Relaxed structures from a DFT study of atomic Al adsorbed on Ni(111)

They can include metastable forms and reference structures, such as a clean host or a free molecule. Learned potentials proposed many of the starting structures, and made any amorphous part.

A slab (AlNi64, net moment 38.4 μB), relaxed in rev-vdW-DF2 with the first 32 atoms held:
65
Lattice="9.8909 0 0 -4.9455 8.5658 0 0 0 20" pbc="T T F"
Ni 0 0 6
Ni 2.473 0 6
Ni 4.946 0 6
Ni 7.418 0 6
Ni -1.236 2.141 6
Ni 1.236 2.141 6
Ni 3.709 2.141 6
Ni 6.182 2.141 6
Ni -2.473 4.283 6
Ni 0 4.283 6
Ni 2.473 4.283 6
Ni 4.946 4.283 6
Ni -3.709 6.424 6
Ni -1.236 6.424 6
Ni 1.236 6.424 6
Ni 3.709 6.424 6
Ni 0 1.428 8.019
Ni 2.473 1.428 8.019
Ni 4.946 1.428 8.019
Ni 7.418 1.428 8.019
Ni -1.236 3.569 8.019
Ni 1.236 3.569 8.019
Ni 3.709 3.569 8.019
Ni 6.182 3.569 8.019
Ni -2.473 5.71 8.019
Ni 0 5.71 8.019
Ni 2.473 5.71 8.019
Ni 4.946 5.71 8.019
Ni -3.709 7.852 8.019
Ni -1.236 7.852 8.019
Ni 1.236 7.852 8.019
Ni 3.709 7.852 8.019
Ni 1.241 0.71 10.033
Ni 3.715 0.716 10.031
Ni 6.186 0.711 10.023
Ni 8.658 0.715 10.03
Ni 4.946 2.848 10.031
Ni 7.426 2.848 10.031
Ni 0.002 2.851 10.039
Ni 2.479 2.851 10.038
Ni -1.232 4.993 10.034
Ni 1.241 4.996 10.039
Ni 3.713 4.993 10.033
Ni 6.186 4.99 10.034
Ni -2.466 7.136 10.034
Ni 0.01 7.133 10.031
Ni 2.472 7.134 10.031
Ni 4.947 7.136 10.033
Ni -1.231 2.138 12.048
Ni 1.242 2.139 12.033
Ni 3.716 2.138 12.047
Ni 6.187 2.178 12.037
Ni -2.464 4.286 12.034
Ni 0.006 4.28 12.034
Ni 2.478 4.28 12.034
Ni 4.948 4.286 12.033
Ni -3.703 6.421 12.031
Ni -1.235 6.415 12.034
Ni 1.242 6.423 12.049
Ni 3.72 6.416 12.033
Ni -0.031 8.541 12.037
Ni 2.514 8.542 12.037
Ni -4.933 8.561 12.033
Ni -2.475 8.562 12.033
Al 6.187 0.709 13.858

A slab (AlNi64, net moment 38.5 μB), relaxed in rev-vdW-DF2 with the first 32 atoms held:
65
Lattice="9.8909 0 0 -4.9455 8.5658 0 0 0 20" pbc="T T F"
Ni 0 0 6
Ni 2.473 0 6
Ni 4.946 0 6
Ni 7.418 0 6
Ni -1.236 2.141 6
Ni 1.236 2.141 6
Ni 3.709 2.141 6
Ni 6.182 2.141 6
Ni -2.473 4.283 6
Ni 0 4.283 6
Ni 2.473 4.283 6
Ni 4.946 4.283 6
Ni -3.709 6.424 6
Ni -1.236 6.424 6
Ni 1.236 6.424 6
Ni 3.709 6.424 6
Ni 0 1.428 8.019
Ni 2.473 1.428 8.019
Ni 4.946 1.428 8.019
Ni 7.418 1.428 8.019
Ni -1.236 3.569 8.019
Ni 1.236 3.569 8.019
Ni 3.709 3.569 8.019
Ni 6.182 3.569 8.019
Ni -2.473 5.71 8.019
Ni 0 5.71 8.019
Ni 2.473 5.71 8.019
Ni 4.946 5.71 8.019
Ni -3.709 7.852 8.019
Ni -1.236 7.852 8.019
Ni 1.236 7.852 8.019
Ni 3.709 7.852 8.019
Ni 1.239 0.707 10.039
Ni 3.713 0.712 10.034
Ni 6.188 0.711 10.033
Ni 8.662 0.707 10.038
Ni 4.951 2.847 10.022
Ni 0.005 2.852 10.033
Ni 2.48 2.856 10.039
Ni 7.422 2.856 10.038
Ni -1.235 4.993 10.038
Ni 1.246 4.993 10.038
Ni 3.715 4.995 10.029
Ni 6.186 4.994 10.029
Ni -2.463 7.138 10.022
Ni 0.005 7.134 10.033
Ni 2.473 7.138 10.022
Ni 4.95 7.133 10.029
Ni -1.229 2.138 12.031
Ni 1.242 2.138 12.032
Ni 3.715 2.135 12.031
Ni 6.188 2.134 12.03
Ni -2.465 4.278 12.049
Ni 0.006 4.278 12.031
Ni 2.476 4.278 12.049
Ni 4.951 4.255 12.04
Ni -3.682 6.433 12.04
Ni -1.227 6.422 12.03
Ni 1.239 6.423 12.03
Ni 3.694 6.433 12.041
Ni -4.94 8.564 12.049
Ni -2.464 8.563 12.031
Ni 0.005 8.562 12.031
Ni 2.475 8.564 12.03
Al 4.955 5.705 13.882

A slab (AlNi64, net moment 38.5 μB), relaxed in rev-vdW-DF2 with the first 32 atoms held:
65
Lattice="9.8909 0 0 -4.9455 8.5658 0 0 0 20" pbc="T T F"
Ni 0 0 6
Ni 2.473 0 6
Ni 4.946 0 6
Ni 7.418 0 6
Ni -1.236 2.141 6
Ni 1.236 2.141 6
Ni 3.709 2.141 6
Ni 6.182 2.141 6
Ni -2.473 4.283 6
Ni 0 4.283 6
Ni 2.473 4.283 6
Ni 4.946 4.283 6
Ni -3.709 6.424 6
Ni -1.236 6.424 6
Ni 1.236 6.424 6
Ni 3.709 6.424 6
Ni 0 1.428 8.019
Ni 2.473 1.428 8.019
Ni 4.946 1.428 8.019
Ni 7.418 1.428 8.019
Ni -1.236 3.569 8.019
Ni 1.236 3.569 8.019
Ni 3.709 3.569 8.019
Ni 6.182 3.569 8.019
Ni -2.473 5.71 8.019
Ni 0 5.71 8.019
Ni 2.473 5.71 8.019
Ni 4.946 5.71 8.019
Ni -3.709 7.852 8.019
Ni -1.236 7.852 8.019
Ni 1.236 7.852 8.019
Ni 3.709 7.852 8.019
Ni 1.238 0.71 10.038
Ni 3.707 0.71 10.038
Ni 6.181 0.714 10.033
Ni 8.655 0.714 10.033
Ni 7.418 2.85 10.022
Ni -0.002 2.859 10.038
Ni 2.473 2.855 10.033
Ni 4.948 2.859 10.038
Ni -1.238 4.997 10.029
Ni 1.232 4.997 10.039
Ni 3.713 4.996 10.038
Ni 6.183 4.998 10.029
Ni -2.473 7.136 10.029
Ni 0.005 7.141 10.022
Ni 2.473 7.137 10.033
Ni 4.941 7.141 10.023
Ni 2.472 0.003 12.049
Ni 4.949 0.002 12.03
Ni 7.418 0 12.031
Ni 9.888 0.002 12.03
Ni 1.237 2.142 12.032
Ni 3.708 2.142 12.032
Ni 6.182 2.138 12.03
Ni 8.654 2.138 12.03
Ni 0.001 4.282 12.049
Ni 2.473 4.282 12.032
Ni 4.943 4.282 12.049
Ni 7.419 4.258 12.04
Ni -1.215 6.436 12.04
Ni 1.239 6.427 12.03
Ni 3.706 6.427 12.03
Ni 6.16 6.437 12.042
Al -2.472 5.709 13.882
